Relaxed surfaces of Y8C3N (R-3m)

Miller indices refer to the conventional cell with roughly a = 7.2 Å, c = 18.2 Å. A slab's termination, or an adsorbate's site, needn't be the most stable one. Unless it was free, the lattice is the bulk crystal's, which may come from another functional.

A (0001) slab (6 C, 2 N and 16 Y atoms, net moment 3.9 μB), relaxed in RPBE:
24
Lattice="7.1505 0 0 -3.5753 6.1925 0 0 0 24.0999" pbc="T T F"
Y 0 0 7.605
Y -1.779 3.101 7.644
Y 1.779 3.101 7.644
Y 0 6.182 7.644
C 1.788 1.032 8.95
C 5.363 1.032 8.95
C 3.575 4.129 8.95
N 0 4.128 8.99
Y 0 2.07 10.333
Y -1.783 5.158 10.333
Y 1.783 5.158 10.333
Y 3.575 2.064 10.36
Y 0 4.128 13.74
Y 1.792 1.035 13.767
Y 5.358 1.035 13.767
Y 3.575 4.123 13.767
N 3.575 2.064 15.11
C 0 2.064 15.15
C -1.788 5.161 15.15
C 1.788 5.161 15.15
Y 0 0 16.495
Y 3.575 0.01 16.456
Y 1.796 3.091 16.456
Y 5.354 3.091 16.456

A (0001) slab with H added as an adsorbate (6 C, 1 H, 2 N and 16 Y atoms, net moment 4.8 μB), relaxed in RPBE with the first 12 atoms held:
25
Lattice="7.1505 0 0 -3.5753 6.1925 0 0 0 24.0999" pbc="T T F"
Y 0 0 6.355
Y -1.779 3.101 6.394
Y 1.779 3.101 6.394
Y 0 6.182 6.394
C 1.788 1.032 7.7
C 5.363 1.032 7.7
N 0 4.128 7.74
C 3.575 4.129 7.7
Y 0 2.07 9.083
Y 3.575 2.064 9.11
Y -1.783 5.158 9.083
Y 1.783 5.158 9.083
Y 1.804 1.042 12.523
Y 5.346 1.042 12.523
Y 0 4.128 12.476
Y 3.575 4.109 12.523
C 0 2.059 13.885
N 3.575 2.064 13.863
C -1.792 5.163 13.885
C 1.792 5.163 13.885
Y 0 0 15.214
Y -1.763 3.11 15.22
Y 1.763 3.11 15.22
Y 0 6.165 15.22
H 0 4.128 16.324

A (0001) slab with OH added as an adsorbate (6 C, 1 H, 2 N, 1 O and 16 Y atoms, net moment 2.7 μB), relaxed in RPBE with the first 12 atoms held:
26
Lattice="7.1505 0 0 -3.5753 6.1925 0 0 0 24.0999" pbc="T T F"
Y 0 0 6.355
Y -1.779 3.101 6.394
Y 1.779 3.101 6.394
Y 0 6.182 6.394
C 1.788 1.032 7.7
C 5.363 1.032 7.7
N 0 4.128 7.74
C 3.575 4.129 7.7
Y 0 2.07 9.083
Y 3.575 2.064 9.11
Y -1.783 5.158 9.083
Y 1.783 5.158 9.083
Y 1.811 1.048 12.532
Y 5.349 1.044 12.533
Y 0.006 4.134 12.473
Y 3.577 4.113 12.533
C 0.001 2.069 13.885
N 3.573 2.065 13.869
C -1.786 5.162 13.885
C 1.787 5.162 13.875
Y 0.012 0.009 15.22
Y -1.749 3.12 15.232
Y 1.763 3.119 15.247
Y 0.005 6.163 15.246
O -0.015 4.122 16.542
H -0.003 4.129 17.512

A (0001) slab with N added as an adsorbate (6 C, 3 N and 16 Y atoms, net moment 5.1 μB), relaxed in RPBE with the first 12 atoms held:
25
Lattice="7.1505 0 0 -3.5753 6.1925 0 0 0 24.0999" pbc="T T F"
Y 0 0 6.355
Y -1.779 3.101 6.394
Y 1.779 3.101 6.394
Y 0 6.182 6.394
C 1.788 1.032 7.7
C 5.363 1.032 7.7
N 0 4.128 7.74
C 3.575 4.129 7.7
Y 0 2.07 9.083
Y 3.575 2.064 9.11
Y -1.783 5.158 9.083
Y 1.783 5.158 9.083
Y 0 4.128 12.541
Y 1.817 1.049 12.571
Y 5.333 1.049 12.571
Y 3.575 4.094 12.571
N 3.575 2.065 13.709
C 0 2.015 13.839
C -1.83 5.185 13.839
C 1.83 5.185 13.839
Y 0 0 15.204
Y -1.698 3.148 15.335
Y 1.698 3.148 15.335
Y 0 6.088 15.336
N 0 4.128 16.242

A (0001) slab (6 C, 2 N and 16 Y atoms, net moment 4.4 μB), relaxed in r2SCAN+rVV10:
24
Lattice="7.1464 0 0 -3.5732 6.1889 0 0 0 24.0804" pbc="T T F"
Y 0 0 7.644
Y -1.768 3.105 7.689
Y 1.768 3.105 7.689
Y 0 6.168 7.689
C 1.788 1.032 8.996
C 5.359 1.032 8.996
N 0 4.126 9.04
C 3.573 4.125 8.996
Y 0 2.07 10.348
Y -1.781 5.154 10.348
Y 1.781 5.154 10.348
Y 3.573 2.063 10.376
Y 1.792 1.035 13.732
Y 5.354 1.035 13.732
Y 0 4.126 13.705
Y 3.573 4.119 13.732
N 3.573 2.063 15.041
C 0 2.064 15.084
C -1.785 5.157 15.084
C 1.785 5.157 15.084
Y 0 0 16.436
Y 3.573 0.021 16.392
Y 1.805 3.084 16.392
Y 5.342 3.084 16.392

A (0001) slab with CNY8 beyond the crystal's formula (10 C, 4 N and 32 Y atoms, net moment 16.5 μB), relaxed in r2SCAN+rVV10:
46
Lattice="7.1464 0 0 0 12.3779 0 0 0 24.0804" pbc="T T F"
Y 3.622 6.135 7.636
Y 0.005 0.009 7.663
Y 1.764 3.091 7.698
Y 5.368 3.099 7.703
Y 7.062 6.091 7.669
Y 5.343 9.296 7.691
Y 1.813 9.373 7.684
Y 3.57 12.369 7.698
C 1.779 1.036 8.998
C 5.356 1.031 8.999
N 7.124 4.128 9.01
C 3.561 4.151 8.99
C 5.347 7.195 8.978
C 0.008 10.297 8.999
N 3.573 10.308 9.02
Y 5.35 11.349 10.348
Y 3.565 2.062 10.377
Y 7.136 2.068 10.355
Y 1.763 5.081 10.375
Y 5.35 5.164 10.382
Y 3.642 8.306 10.39
Y 7.093 8.275 10.391
Y 1.792 11.339 10.377
Y 5.37 1.025 13.698
Y 1.81 1.108 13.706
Y 0.008 4.127 13.703
Y 3.584 4.121 13.725
Y 1.781 7.228 13.703
Y 5.369 7.217 13.732
Y 3.627 10.292 13.689
Y 7.078 10.261 13.691
C 0.012 2.038 15.09
N 3.595 2.061 15.07
C 1.795 5.153 15.082
C 5.363 5.158 15.082
N 0.001 8.259 15.061
C 3.565 8.27 15.081
C 5.373 11.372 15.102
Y 3.658 0.098 16.411
Y 7.098 0.053 16.444
Y 1.809 3.098 16.382
Y 5.352 3.09 16.377
Y 0.003 6.198 16.382
Y 3.568 6.18 16.417
Y 1.76 9.194 16.397
Y 5.377 9.271 16.39

A (0001) slab with C6Y16 beyond the crystal's formula (12 C, 2 N and 32 Y atoms, net moment 8.4 μB), relaxed in r2SCAN+rVV10:
46
Lattice="7.1464 0 0 0 12.3779 0 0 0 24.0804" pbc="T T F"
Y 1.85 3.028 7.645
Y 5.297 3.028 7.645
Y 3.573 6.186 7.64
Y 0 6.285 7.642
Y 1.808 9.303 7.688
Y 5.338 9.303 7.688
Y 3.573 12.324 7.693
Y 0 12.361 7.651
C 1.798 1.018 8.987
C 5.348 1.018 8.987
C 3.573 4.105 8.976
C 1.782 7.22 8.981
C 5.364 7.22 8.981
C 0 10.304 8.993
N 3.573 10.306 9.028
Y 3.573 8.27 10.346
Y 0 1.961 10.385
Y 3.573 2.062 10.383
Y 1.851 5.192 10.379
Y 5.295 5.192 10.379
Y 0 8.241 10.394
Y 1.798 11.323 10.355
Y 5.348 11.323 10.355
Y 1.798 1.055 13.726
Y 5.348 1.055 13.726
Y 0 4.137 13.686
Y 3.573 4.108 13.735
Y 1.851 7.185 13.702
Y 5.295 7.185 13.702
Y 3.573 10.316 13.697
Y 0 10.417 13.696
C 0 2.074 15.087
N 3.573 2.072 15.053
C 1.782 5.158 15.099
C 5.364 5.158 15.099
C 3.573 8.273 15.104
C 1.798 11.36 15.093
C 5.348 11.36 15.093
Y 0 0.017 16.429
Y 3.573 0.054 16.387
Y 1.808 3.075 16.392
Y 5.338 3.075 16.392
Y 0 6.093 16.438
Y 3.573 6.192 16.441
Y 1.85 9.35 16.435
Y 5.297 9.35 16.435

A (0001) slab with CNY8 beyond the crystal's formula (4 C, 2 N and 16 Y atoms, net moment 5.6 μB), relaxed in r2SCAN+rVV10:
22
Lattice="7.1464 0 0 -3.5732 6.1889 0 0 0 24.0804" pbc="T T F"
Y -3.495 6.141 7.633
Y -0.122 6.1 7.646
Y 1.733 3.069 7.671
Y -1.764 3.19 7.681
C 3.551 4.115 9.008
C 1.764 1.021 9.053
N -0.026 4.116 9.064
Y 0.043 2.1 10.416
Y 3.499 2.092 10.396
Y -1.807 5.145 10.385
Y 1.755 5.072 10.364
Y 1.876 1.016 13.717
Y 5.306 1.012 13.664
Y 3.594 4.137 13.695
Y 0.012 4.204 13.684
N 3.594 2.08 15.016
C 1.807 5.172 15.028
C -1.766 5.171 15.072
Y 3.622 0.034 16.41
Y 5.266 3.123 16.399
Y 1.925 3.156 16.434
Y 3.576 6.097 16.448
